Relaxed crystal structures

Bi6PoTe2 (P-3m1), relaxed in r2SCAN+D4:
{"group": "P-3m1", "cell": {"a": 4.49, "c": 18.427}, "sites": [["Bi", "2c", 0, 0, 0.3426], ["Bi", "2d", "1/3", "2/3", 0.1128], ["Bi", "2d", "1/3", "2/3", 0.4307], ["Po", "1a", 0, 0, 0], ["Te", "2d", "1/3", "2/3", 0.7962]]}

PtBi6Te2 (P-3m1), relaxed in r2SCAN+D4:
{"group": "P-3m1", "cell": {"a": 4.287, "c": 18.157}, "sites": [["Pt", "1a", 0, 0, 0], ["Te", "2d", "1/3", "2/3", 0.0696], ["Bi", "2d", "1/3", "2/3", 0.7919], ["Bi", "2c", 0, 0, 0.3028], ["Bi", "2d", "1/3", "2/3", 0.4525]]}

Bi6PoTe2 (P-3m1), relaxed in r2SCAN+D4:
{"group": "P-3m1", "cell": {"a": 4.506, "c": 17.865}, "sites": [["Po", "1a", 0, 0, 0], ["Bi", "2d", "1/3", "2/3", 0.1167], ["Bi", "2d", "1/3", "2/3", 0.7842], ["Bi", "2c", 0, 0, 0.3325], ["Te", "2d", "1/3", "2/3", 0.4255]]}

Ge2Bi2Po3Te2 (P-3m1), relaxed in r2SCAN+D4:
{"group": "P-3m1", "cell": {"a": 4.379, "c": 17.708}, "sites": [["Po", "1a", 0, 0, 0], ["Ge", "2d", "1/3", "2/3", 0.0989], ["Po", "2d", "1/3", "2/3", 0.8047], ["Bi", "2c", 0, 0, 0.3185], ["Te", "2d", "1/3", "2/3", 0.4158]]}

PtBi6Te2 (P-3m1), relaxed in r2SCAN+D4:
{"group": "P-3m1", "cell": {"a": 4.41, "c": 17.058}, "sites": [["Pt", "1a", 0, 0, 0], ["Bi", "2d", "1/3", "2/3", 0.0726], ["Bi", "2d", "1/3", "2/3", 0.7956], ["Te", "2c", 0, 0, 0.302], ["Bi", "2d", "1/3", "2/3", 0.4513]]}

Bi6PoTe2 (P-3m1), relaxed in r2SCAN+D4:
{"group": "P-3m1", "cell": {"a": 4.527, "c": 17.545}, "sites": [["Po", "1a", 0, 0, 0], ["Bi", "2d", "1/3", "2/3", 0.1095], ["Bi", "2d", "1/3", "2/3", 0.7768], ["Te", "2c", 0, 0, 0.321], ["Bi", "2d", "1/3", "2/3", 0.4532]]}

Bi2Te (P-3m1), relaxed in r2SCAN+D4:
{"group": "P-3m1", "cell": {"a": 4.489, "c": 17.814}, "sites": [["Te", "1a", 0, 0, 0], ["Bi", "2d", "1/3", "2/3", 0.1126], ["Bi", "2d", "1/3", "2/3", 0.7883], ["Bi", "2c", 0, 0, 0.3301], ["Te", "2d", "1/3", "2/3", 0.4234]]}

HfBi6Te2 (P-3m1), relaxed in r2SCAN+D4:
{"group": "P-3m1", "cell": {"a": 4.267, "c": 20.213}, "sites": [["Hf", "1a", 0, 0, 0], ["Te", "2d", "1/3", "2/3", 0.0803], ["Bi", "2d", "1/3", "2/3", 0.7669], ["Bi", "2c", 0, 0, 0.318], ["Bi", "2d", "1/3", "2/3", 0.4576]]}

HfBi6Te2 (P-3m1), relaxed in r2SCAN+rVV10:
{"group": "P-3m1", "cell": {"a": 4.264, "c": 19.905}, "sites": [["Hf", "1a", 0, 0, 0], ["Te", "2d", "1/3", "2/3", 0.0815], ["Bi", "2d", "1/3", "2/3", 0.7677], ["Bi", "2c", 0, 0, 0.3186], ["Bi", "2d", "1/3", "2/3", 0.4569]]}
